Relaxed structures: amorphous Hf52Y33Sc15 oxide

A learned potential made each cell by melting and quenching, and DFT then relaxed it at 0 K.

A cell of the glass, with its volume free (Hf19O65Sc6Y12), relaxed in r2SCAN+rVV10:
102
Lattice="11.0861 0 0 0 11.0861 0 0 0 11.0861" pbc="T T T"
Hf 9.078 0.309 0.019
Y 1.697 7.375 0.091
O 5.686 5.425 0.253
O 2.924 2.6 0.399
O 10.181 9.667 0.525
O 10.883 1.061 0.575
O 4.943 0.828 0.7
Hf 6.138 7.41 0.711
Hf 7.236 4.178 0.848
O 5.954 9.43 1.008
O 11.044 6.435 1.091
O 8.814 2.857 1.228
O 2.382 0.297 1.345
O 8.048 6.099 1.262
O 0.358 3.454 1.499
Hf 2.088 4.404 1.5
O 8.152 0.17 1.725
Hf 0.808 10.193 1.7
O 1.411 8.42 2.12
Hf 3.707 1.753 2.179
Sc 6.195 11.023 2.205
O 3.558 3.704 2.706
O 6.124 7.213 2.728
Y 10.092 2.123 2.869
O 5.611 1.834 2.997
O 7.102 4.351 2.992
O 1.983 5.7 3.028
O 10.704 11.052 3.053
O 9.138 7.976 3.231
Sc 8.993 9.94 3.164
Hf 7.928 6.248 3.281
Y 0.198 6.926 3.273
O 4.557 10.35 3.33
O 2.665 1.455 3.875
O 7.18 10.183 3.954
O 9.61 5.521 4.228
O 8.397 2.028 4.345
Hf 6.57 2.87 4.375
Y 5.713 8.596 4.357
O 11.026 3.203 4.514
O 1.809 9.994 4.476
Y 3.438 5.259 4.656
Hf 3.455 10.934 4.849
O 7.271 6.994 5.075
O 9.511 10.195 5.213
O 5.37 4.165 5.44
O 11.03 7.929 5.366
O 4.783 6.844 5.525
Y 1.579 2.327 5.595
Sc 7.98 0.436 5.74
O 6.162 1.419 5.81
Hf 9.866 4.311 5.824
Hf 0.414 9.894 5.845
O 2.227 6.725 5.876
Y 8.87 8.193 5.981
O 4.44 9.543 6.066
O 2.788 3.944 6.356
O 0.398 0.709 6.478
O 3.587 1.15 6.46
O 7.976 4.391 6.509
Hf 6.425 5.974 6.752
Hf 3.582 7.795 6.923
O 7.163 9.972 6.879
Sc 4.524 3.048 7.037
O 10.679 5.72 6.976
O 8.725 1.666 7.197
O 0.094 3.255 7.175
O 1.883 9.048 7.15
Hf 0.714 7.297 7.313
Sc 5.359 11.073 7.358
O 7.806 7.194 7.628
O 10.388 8.955 7.55
Hf 10.517 1.588 8.034
O 5.184 7.166 8.04
O 5.831 4.558 8.102
O 5.626 1.772 8.39
O 2.45 6.59 8.409
Y 7.488 3.117 8.591
Y 1.505 4.399 8.577
Sc 7.135 8.843 8.724
O 3.596 3.563 8.971
O 5.445 9.916 9.009
O 0.389 0.122 9.056
O 0.138 7.523 9.496
Hf 10.732 9.453 9.53
O 8.763 10.14 9.526
O 3.357 0.596 9.59
O 0.747 2.52 9.596
Y 4.398 5.724 9.595
O 9.205 1.894 9.726
O 10.943 4.886 9.906
Hf 4.57 2.157 10.13
O 8.476 4.449 10.287
O 7.502 7.715 10.357
Hf 1.646 0.937 10.525
Y 9.467 6.445 10.625
O 6.361 2.875 10.663
O 1.546 9.714 10.718
Y 4.213 9.932 10.808
Hf 10.284 3.301 10.88
O 2.561 5.366 10.934
O 4.207 7.694 10.945

A cell of the glass, with its volume free (Hf19O65Sc5Y13), relaxed in r2SCAN+rVV10:
102
Lattice="10.8897 0 0 0 10.8897 0 0 0 10.8897" pbc="T T T"
O 2.923 1.501 0.006
O 8.216 4.902 0.207
Hf 0.632 5.076 0.283
O 1.734 6.973 0.411
O 9.074 9.772 0.741
Hf 1.219 0.841 0.819
Hf 3.485 5.847 0.752
O 10.109 6.875 0.814
O 1.549 9.679 0.769
Y 6.792 3.364 1.039
O 5.33 5.137 1.14
O 4.618 9.839 1.074
O 8.433 1.875 1.366
Y 6.947 9.535 1.58
O 5.47 1.67 1.691
O 2.151 4.595 1.703
O 7.397 7.218 1.685
O 10.383 4.405 1.793
Y 0.666 8.134 2.114
Hf 8.919 5.781 2.205
O 0.391 1.798 2.335
O 3.704 7.164 2.347
O 2.515 0.171 2.691
Hf 3.809 9.302 2.869
O 7.363 4.623 2.954
Sc 4.149 1.556 3.075
Y 5.768 6.253 3.091
Hf 0.927 3.9 3.247
Y 9.237 1.517 3.35
O 0.88 6.244 3.375
O 9.557 7.679 3.423
O 2.563 2.64 3.526
O 7.763 10.677 3.464
O 5.629 8.477 3.56
O 10.549 10.588 3.864
O 4.705 10.748 3.943
O 2.231 8.531 3.984
O 9.635 4.974 4.135
O 4.179 5.087 4.072
Hf 1.371 0.786 4.267
Sc 2.686 6.415 4.265
Sc 9.045 9.408 4.478
O 0.124 2.449 4.649
O 5.136 2.431 4.641
Hf 10.423 6.628 5.042
O 1.741 4.483 5.065
O 6.808 6.577 5.143
Y 6.349 0.648 5.176
O 8.074 2.173 5.244
Hf 3.623 3.596 5.295
Y 7.815 4.524 5.293
Hf 5.795 8.279 5.636
O 4.047 7.237 5.836
O 2.575 1.871 5.915
O 9.899 8.407 5.98
O 7.403 9.561 5.995
O 1.657 10.555 5.97
O 1.216 6.736 6.13
Y 2.369 8.571 6.414
Hf 0.666 2.699 6.637
O 9.218 5.938 6.606
O 4.559 9.988 6.555
O 10.199 1.066 6.654
O 4.613 4.32 6.91
Sc 8.523 7.643 7.341
Hf 3.163 0.418 7.449
O 6.468 1.317 7.407
Hf 8.518 1.898 7.373
O 7.491 3.818 7.382
O 9.947 3.495 7.511
O 6.263 7.817 7.636
O 1.815 4.044 7.683
Sc 1.234 5.889 8.028
Y 4.591 6.297 7.97
Y 10.857 10.544 8.147
O 1.39 1.508 8.211
Hf 5.695 3.165 8.242
O 3.912 2.096 8.325
O 2.62 7.263 8.305
O 2.063 9.809 8.357
Y 6.465 10.015 8.482
O 8.586 0.124 8.556
O 9.97 8.556 8.703
Hf 8.806 4.607 8.947
O 5.969 4.988 9.087
O 8.313 6.59 9.115
O 4.421 10.454 9.23
O 10.678 5.378 9.338
Hf 2.307 2.954 9.411
O 8.424 2.6 9.472
O 2.627 4.889 9.969
Y 2.93 8.759 10.115
O 5.61 2.603 10.174
O 7.178 8.593 10.23
O 10.734 0.487 10.285
O 4.435 7.11 10.26
Hf 9.138 8.148 10.417
O 6.807 0.163 10.628
Hf 8.758 0.848 10.569
Y 6.537 6.478 10.561
O 0.775 3.042 10.659
Hf 4.886 0.831 10.808

A cell of the glass, with its volume free (Hf19O62Sc5Y11), relaxed in r2SCAN+rVV10:
97
Lattice="10.7484 0 0 0 10.7484 0 0 0 10.7484" pbc="T T T"
O 1.045 1.477 0.194
O 3.774 1.854 0.318
O 9.557 9.218 0.257
Hf 3.237 8.513 0.414
Y 8.973 5.507 0.824
Sc 5.222 0.458 0.932
O 8.135 3.379 0.933
O 0.129 3.85 1.19
O 6.767 9.739 1.164
Y 1.486 5.936 1.309
Y 0.357 10.338 1.327
O 9.066 0.705 1.491
Y 6.167 7.627 1.616
O 3.438 10.065 1.836
Y 2.354 2.74 1.856
O 1.359 8.198 1.914
Hf 9.635 2.478 2.15
Y 6.311 3.759 2.091
O 3.95 7.452 2.095
O 6.362 1.371 2.557
O 7.172 5.82 2.627
O 0.76 1.522 2.829
O 4.336 3.043 2.926
O 2.28 4.75 2.962
O 10.022 6.441 2.992
Y 7.77 10.504 3.222
O 10.017 9.696 3.328
O 8.773 3.807 3.4
Hf 3.64 8.938 3.519
O 5.746 8.716 3.625
Hf 0.367 8.073 3.672
O 9.213 1.409 3.893
Hf 8.51 5.744 4.141
O 4.163 0.142 4.202
Hf 5.274 1.81 4.208
O 2.211 7.276 4.315
O 1.634 9.694 4.499
Hf 0.293 0.598 4.648
Hf 3.137 5.478 4.694
O 6.499 3.48 4.805
O 7.037 0.961 5.078
O 5.017 5.805 5.131
Hf 8.417 2.669 5.256
O 8.076 7.283 5.34
O 1.998 1.33 5.565
O 10.701 7.859 5.713
O 3.811 8.761 5.672
O 8.891 4.635 5.794
Y 5.893 7.823 5.751
O 3.051 3.866 5.85
O 10.469 2.338 5.962
O 9.774 10.526 5.972
Hf 3.489 0.047 6.138
O 4.843 1.726 6.203
Hf 1.88 8.145 6.401
O 7.21 9.542 6.366
O 2.658 6.278 6.644
Y 5.336 4.018 6.708
Hf 9.034 8.75 6.671
Hf 1.599 2.837 6.822
Hf 6.496 0.655 7.107
O 8.039 2.098 7.262
O 2.112 9.949 7.384
O 4.832 10.333 7.579
Sc 9.748 0.94 7.748
Y 9.198 5.334 7.793
O 5.827 7.419 7.912
O 0.782 4.41 8.065
O 3.077 2.275 8.172
O 7.086 4.72 8.234
O 9.135 7.405 8.205
O 1.221 7.471 8.235
O 9.91 9.784 8.33
O 0.69 1.747 8.366
O 5.751 2.485 8.481
O 4.188 4.981 8.536
Hf 2.27 5.757 8.646
O 7.179 10.376 8.795
Sc 5.624 9.102 8.983
Y 2.374 0.419 9.343
Sc 5.96 6.055 9.407
O 9.154 1.643 9.645
Hf 7.505 2.953 9.625
Hf 4.22 3.188 9.647
O 9.317 4.189 9.621
Hf 10.535 8.25 9.554
Hf 0.313 3.113 9.895
O 4.176 10.061 10.129
O 2.211 4.067 10.31
O 1.472 9.379 10.302
O 2.619 6.72 10.38
O 5.047 7.712 10.449
O 10.633 6.476 10.591
Sc 8.149 10.694 10.566
O 6.615 1.44 10.666
O 5.712 4.186 10.703
O 7.395 6.575 10.715

A cell of the glass, with its volume free (Hf19O65Sc6Y12), relaxed in r2SCAN+rVV10:
102
Lattice="10.8584 0 0 0 10.8584 0 0 0 10.8584" pbc="T T T"
O 2.899 4.337 0.012
Y 3.025 6.677 0.126
O 10.508 10.221 0.207
Hf 9.279 1.105 0.264
O 0.894 6.202 0.349
O 0.239 2.206 0.407
O 5.368 3.233 0.381
O 7.939 5.42 0.397
O 2.329 8.838 0.357
O 7.516 0.003 0.498
O 8.089 2.745 0.859
Sc 3.112 10.744 0.906
O 4.979 5.983 1.041
O 3.508 1.829 1.227
Sc 8.222 9.101 1.306
Y 5.813 1.331 1.63
O 10.738 4.293 1.739
O 6.58 8.043 1.658
Hf 3.876 4.04 1.812
O 10.027 8.073 1.772
Hf 8.653 4.416 2.132
O 1.54 0.494 2.307
O 9.774 0.739 2.27
O 2.603 5.923 2.299
Hf 0.223 9.843 2.304
Sc 0.604 6.433 2.429
Hf 0.334 2.381 2.566
O 2.164 3.348 2.603
Hf 5.901 6.416 2.815
O 4.167 10.38 2.782
O 4.93 2.693 3.031
O 1.552 8.44 3.086
O 7.002 4.713 3.169
O 9.516 5.936 3.209
O 8.11 9.493 3.327
O 9.288 2.956 3.482
O 4.44 7.688 3.538
Y 3.036 1.596 3.689
O 4.56 5.061 3.68
Sc 6.11 9.311 3.73
O 6.412 0.49 3.876
Hf 3.097 9.229 4.142
Y 8.618 0.716 4.246
O 10.46 10.034 4.238
Hf 3.028 6.215 4.343
O 1.009 6.049 4.45
O 6.942 7.328 4.406
Y 9.343 7.937 4.541
O 0.923 2.512 4.551
Y 5.891 3.532 4.812
Y 10.393 4.405 4.916
O 2.195 10.696 5.057
O 4.11 2.167 5.538
O 4.89 9.61 5.476
O 2.885 7.861 5.68
O 8.967 5.883 5.882
Sc 5.363 0.702 5.954
O 6.976 1.88 6.034
O 3.172 5.208 6.114
O 9.474 0.604 6.242
Hf 0.422 10.567 6.173
O 8.078 8.608 6.344
O 6.121 4.995 6.368
Hf 7.152 6.76 6.382
O 10.687 8.508 6.418
O 9.488 3.208 6.588
Y 2.177 3.219 6.784
O 0.512 4.96 6.986
O 1.327 1.26 7.128
Y 1.456 6.983 7.167
O 5.362 7.261 7.186
Hf 4.306 8.924 7.469
Hf 8.308 1.823 7.585
Hf 9.427 4.908 7.726
Hf 4.551 5.312 7.738
O 5.016 10.827 7.818
O 4.037 3.42 8.026
Hf 9.174 8.863 8.02
O 2.404 9.035 8.058
O 8.336 6.724 8.265
O 10.755 10.302 8.28
O 7.983 10.513 8.306
O 7.924 3.765 8.384
O 3.119 6.455 8.705
Sc 0.638 1.377 8.969
O 1.589 3.104 9.038
O 0.029 7.804 8.996
O 9.53 1.717 9.247
O 6.642 1.809 9.241
O 5.843 5.243 9.327
O 5.363 8.751 9.32
Hf 6.31 10.619 9.455
O 10.236 4.829 9.583
Hf 1.2 9.409 9.643
O 2.148 0.393 9.935
Y 3.738 2.288 9.862
Hf 6.975 3.724 10.142
O 8.264 8.422 10.201
Y 6.44 7.079 10.308
Y 9.746 6.76 10.523
Hf 0.878 4.11 10.697
O 4.863 0.249 10.777

A cell of the glass, with its volume free (Hf19O65Sc6Y12), relaxed in r2SCAN+rVV10:
102
Lattice="10.9138 0 0 0 10.9138 0 0 0 10.9138" pbc="T T T"
Sc 3.274 3.226 0.083
O 6.901 8.686 0.135
O 9.417 9.591 0.063
Hf 7.155 4.046 0.163
Hf 10.697 2.545 0.351
O 0.381 4.438 0.596
Sc 1.754 5.924 0.744
O 1.693 2.11 0.949
O 9.032 3.578 0.994
O 5.04 6.811 1.079
O 9.397 6.793 1.211
O 2.227 7.911 1.221
O 7.002 2.349 1.38
Sc 1.597 0.141 1.533
O 10.135 1.028 1.533
Hf 4.108 8.642 1.517
Hf 5.489 1.108 1.746
O 2.919 4.584 1.691
O 3.65 10.734 1.71
Y 7.223 7.173 1.791
O 7.534 10.87 1.895
O 4.275 2.639 2.009
O 6.804 4.909 2.033
Hf 9.532 10.013 1.996
Hf 9.95 5.104 2.107
Hf 4.776 4.944 2.324
Sc 8.608 2.128 2.741
O 0.441 9.675 2.683
O 0.798 5.728 2.815
O 5.831 8.937 2.788
Y 1.762 3.154 3.029
O 10.438 3.268 3.178
O 8.494 8.649 3.183
O 3.864 6.35 3.527
Y 1.458 7.768 3.54
O 3.381 8.816 3.467
O 1.633 1.013 3.662
O 5.599 0.662 3.799
O 9.049 0.281 3.86
O 8.913 5.461 3.873
O 6.615 6.596 3.948
Hf 7.175 10.256 3.984
O 7.414 2.735 4.294
O 5.002 4.27 4.259
Y 3.477 10.884 4.347
Hf 5.021 7.883 4.467
Hf 7.035 4.665 4.734
O 10.519 7.267 4.843
Hf 8.529 7.429 4.876
Y 0.06 0.113 4.982
O 1.897 3.798 5.125
Y 10.85 4.99 5.203
O 6.896 8.674 5.333
Hf 3.444 5.303 5.418
O 1.92 6.552 5.367
O 1.347 9.345 5.44
O 4.492 9.499 5.652
O 3.91 1.65 5.801
Hf 5.947 1.882 5.815
O 7.152 0.2 5.919
O 4.579 6.829 6.126
O 7.881 6.004 6.187
O 9.268 8.858 6.331
O 9.515 3.628 6.36
O 6.251 3.893 6.485
Hf 0.487 7.931 6.658
O 0.427 0.97 6.968
Y 2.152 2.402 7.093
O 0.164 5.997 7.167
Sc 3.883 8.556 7.24
O 3.202 4.532 7.328
Hf 7.477 9.49 7.257
O 5.73 1.618 7.774
O 2.289 7.426 7.889
Hf 7.454 5.694 8.111
O 5.642 9.137 8.243
O 2.877 10.028 8.175
Hf 9.692 3.598 8.252
O 0.785 3.672 8.422
Y 5.049 3.695 8.453
Hf 1.693 5.536 8.511
O 7.708 7.695 8.492
O 10.88 8.756 8.496
O 5.507 5.981 8.585
O 8.259 10.593 8.705
Y 10.52 10.877 8.835
O 9.332 5.443 8.911
Y 4.493 0.28 8.962
O 7.469 3.755 9.006
O 3.371 2.241 9.12
O 9.877 1.992 9.561
Hf 5.79 7.56 9.836
Y 1.919 8.72 9.791
O 0.803 6.723 10.021
Y 9.523 7.407 9.977
O 2.808 5.002 10.1
O 4.12 8.697 10.343
O 7.262 6.085 10.523
Sc 7.525 10.488 10.648
O 1.112 10.629 10.553
O 5.212 3.82 10.727
O 5.69 0.423 10.762

A cell of the glass, with its volume free (Hf19O65Sc5Y13), relaxed in r2SCAN+rVV10:
102
Lattice="10.9436 0 0 0 10.9436 0 0 0 10.9436" pbc="T T T"
Sc 2.669 1.372 0.1
O 1.51 3.1 0.328
Y 9.158 9.528 0.359
O 7.493 8.142 0.629
Y 5.851 9.665 0.611
O 7.392 4.965 0.946
O 10.602 8.016 0.864
O 4.179 2.44 1.09
Hf 5.438 4.107 1.147
Y 3.643 6.925 1.493
Y 0.318 4.492 1.585
O 2.283 8.689 1.649
Y 8.158 1.804 1.737
O 2.088 0.932 1.932
O 9.692 0.06 2.052
O 5.676 6.205 2.147
Hf 7.714 6.677 2.077
O 4.707 9.017 2.345
O 9.546 5.813 2.364
O 1.541 6.252 2.49
O 9.861 2.984 2.605
O 3.972 4.416 2.62
Sc 0.567 8.026 2.591
O 6.979 10.807 2.583
O 6.524 3.139 2.744
Hf 2.911 10.216 2.824
Hf 3.335 2.501 3.031
O 4.553 0.702 3.309
O 1.529 3.6 3.326
O 7.494 8.469 3.346
Y 0.349 1.381 3.365
O 1.06 9.888 3.52
Hf 8.779 10.209 3.696
Hf 5.767 9.675 3.927
O 8.289 1.305 4.148
Y 5.485 5.098 4.132
O 7.538 5.906 4.087
O 9.971 8.511 4.111
Y 9.152 4.376 4.204
Sc 6.241 1.841 4.279
O 2.264 1.189 4.372
Hf 1.811 5.55 4.374
O 3.739 6.319 4.456
O 3.643 9.531 4.669
O 4.515 3.018 4.853
O 10.3 0.192 5.044
O 10.824 5.547 4.979
O 1.648 7.617 5.173
Y 8.195 7.618 5.371
Hf 0.555 9.298 5.439
O 5.795 0.216 5.468
O 5.826 8.389 5.534
O 7.929 9.895 5.505
O 7.477 3.114 5.562
Sc 3.734 7.812 5.758
Y 3.606 0.475 5.856
O 10.19 3.065 5.889
Hf 9.046 1.478 6.097
O 2.079 4.638 6.147
O 5.463 5.256 6.423
O 8.553 5.706 6.7
Hf 3.88 3.892 6.792
O 2.798 2.148 6.891
Sc 0.131 4.785 6.881
O 10.175 8.886 6.881
O 1.633 10.303 6.929
Hf 6.559 9.919 7.019
Hf 7.068 4.211 7.175
O 7.736 0.585 7.667
O 5.513 2.98 7.712
O 4.005 7.964 7.712
O 10.396 1.043 7.767
O 7.339 8.178 7.762
O 4.893 10.709 7.932
O 10.759 6.347 8.131
Hf 1.385 1.8 8.155
O 3.489 5.108 8.343
O 8.379 3.138 8.378
Hf 8.737 6.841 8.428
Hf 0.079 9.861 8.459
O 0.951 3.689 8.554
O 7.09 5.534 8.913
Y 5.017 6.536 8.984
Y 3.35 9.503 9.16
Hf 8.813 1.271 9.337
O 1.363 8.542 9.288
O 1.716 0.295 9.426
Y 5.357 1.548 9.38
O 3.271 2.448 9.379
O 9.652 8.45 9.377
Hf 2.51 4.285 9.942
O 10.125 10.9 9.983
Hf 0.231 7.086 10.065
Hf 8.155 4.246 10.232
O 9.427 5.823 10.183
O 4.547 8.09 10.508
O 7.444 0.277 10.556
O 6.463 3.023 10.592
O 4.265 0.005 10.662
O 9.2 2.619 10.837
O 4.223 5.227 10.837
O 1.497 5.794 10.848
